Relaxed structures: RaAgPoF

Films of RaAgPoF were cut with (100) or (101) faces. Each has the bulk's composition, and bare surfaces. Indices refer to the conventional cell of the ordered crystal (P4/nmm). The in-plane lattice was held at the bulk's, and all atoms relaxed.

RaAgPoF (P4/nmm), relaxed in HSE06 (VASP):
{"group": "P4/nmm", "origin": 2, "cell": {"a": 4.722, "c": 9.992}, "sites": [["Ag", "2a", 0.25, 0.75, 0], ["F", "2b", 0.25, 0.75, 0.5], ["Po", "2c", 0.25, 0.25, 0.182], ["Ra", "2c", 0.25, 0.25, 0.645]]}

RaAgPoF (P4/nmm), relaxed in PBEsol (VASP):
{"group": "P4/nmm", "origin": 2, "cell": {"a": 4.682, "c": 9.593}, "sites": [["Ag", "2a", 0.25, 0.75, 0], ["F", "2b", 0.25, 0.75, 0.5], ["Po", "2c", 0.25, 0.25, 0.1834], ["Ra", "2c", 0.25, 0.25, 0.6479]]}

RaAgPoF (P4/nmm), relaxed in r2SCAN (VASP):
{"group": "P4/nmm", "origin": 2, "cell": {"a": 4.74, "c": 9.85}, "sites": [["Ag", "2a", 0.25, 0.75, 0], ["F", "2b", 0.25, 0.75, 0.5], ["Po", "2c", 0.25, 0.25, 0.1832], ["Ra", "2c", 0.25, 0.25, 0.6449]]}

The (100) surface of RaAgPoF (P4/nmm), 9.4 Å film, relaxed in HSE06 (VASP):
16
Lattice="4.7223 0 0 0 9.9934 0 0 0 20.0234" pbc="T T F"
Po 0 0.574 6.065
F 2.361 5.638 6.158
Ra 0 6.793 6.582
Ag 2.361 9.68 7.375
Ra 2.361 3.271 7.639
F 0 4.415 7.566
Ag 0 9.769 9.078
Po 2.361 7.674 9.447
Po 0 2.32 10.577
Ag 2.361 0.224 10.945
Ra 0 6.723 12.385
F 2.361 5.579 12.457
Ag 0 0.313 12.649
Ra 2.361 3.2 13.442
F 0 4.355 13.865
Po 2.361 9.419 13.958

The (100) surface of RaAgPoF (P4/nmm), 9.4 Å film, relaxed in PBEsol (VASP):
16
Lattice="4.6823 0 0 0 9.5927 0 0 0 20.0234" pbc="T T F"
F 2.341 5.477 6.12
Po 0 0.734 6.212
Ra 0 6.65 6.499
Ag 2.341 9.431 7.533
F 0 4.436 7.744
Ra 2.341 3.311 7.817
Ag 0 9.372 9.158
Po 2.341 7.293 9.393
Po 0 2.3 10.63
Ag 2.341 0.221 10.865
Ra 0 6.282 12.206
F 2.341 5.156 12.279
Ag 0 0.162 12.491
Ra 2.341 2.943 13.524
Po 2.341 8.859 13.811
F 0 4.116 13.903

The (100) surface of RaAgPoF (P4/nmm), 9.4 Å film, relaxed in r2SCAN (VASP):
16
Lattice="4.7408 0 0 0 9.8475 0 0 0 20.0234" pbc="T T F"
Po 0 0.696 6.146
F 2.37 5.617 6.092
Ra 0 6.793 6.473
Ag 2.37 9.649 7.493
F 0 4.498 7.621
Ra 2.37 3.374 7.734
Ag 0 9.668 9.134
Po 2.37 7.487 9.392
Po 0 2.36 10.632
Ag 2.37 0.179 10.89
Ra 0 6.474 12.289
F 2.37 5.35 12.402
Ag 0 0.198 12.53
Ra 2.37 3.054 13.55
F 0 4.23 13.932
Po 2.37 9.152 13.877

The (101) surface of RaAgPoF (P4/nmm), 8.4 Å film, relaxed in HSE06 (VASP):
16
Lattice="11.0517 0 0 0 4.7223 0 0 0 20.5562" pbc="T T F"
Ra 2.122 0 6.798
F 3.077 2.361 7.267
Po 10.427 2.361 7.504
Ag 8.795 0 7.606
Po 6.089 0 8.359
F 2.339 0 9.339
Ag 7.686 2.361 9.338
Ra 3.753 2.361 9.956
Ra 10.908 0 10.6
Ag 6.975 0 11.219
F 1.271 2.361 11.217
Po 8.572 2.361 12.197
Ag 5.867 2.361 12.951
Po 4.235 0 13.052
F 0.533 0 13.289
Ra 1.487 2.361 13.758

The (101) surface of RaAgPoF (P4/nmm), 8.4 Å film, relaxed in PBEsol (VASP):
16
Lattice="10.6745 0 0 0 4.6823 0 0 0 20.5562" pbc="T T F"
Ra 2.118 0 6.799
F 3.064 2.341 7.253
Po 10.125 2.341 7.562
Ag 8.562 0 7.749
Po 5.879 0 8.365
F 2.276 0 9.324
Ag 7.465 2.341 9.37
Ra 3.627 2.341 9.952
Ra 10.534 0 10.604
Ag 6.696 0 11.186
F 1.211 2.341 11.232
Po 8.282 2.341 12.191
Ag 5.599 2.341 12.807
Po 4.036 0 12.994
F 0.422 0 13.303
Ra 1.369 2.341 13.758

The (101) surface of RaAgPoF (P4/nmm), 8.4 Å film, relaxed in r2SCAN (VASP):
16
Lattice="10.9291 0 0 0 4.7408 0 0 0 20.5562" pbc="T T F"
Ra 2.156 0 6.766
F 3.09 2.37 7.255
Po 10.346 2.37 7.514
Ag 8.733 0 7.714
Po 6.01 0 8.34
F 2.322 0 9.322
Ag 7.624 2.37 9.364
Ra 3.693 2.37 9.949
Ra 10.806 0 10.607
Ag 6.875 0 11.192
F 1.248 2.37 11.234
Po 8.489 2.37 12.216
Ag 5.766 2.37 12.842
Po 4.153 0 13.042
F 0.48 0 13.302
Ra 1.414 2.37 13.791
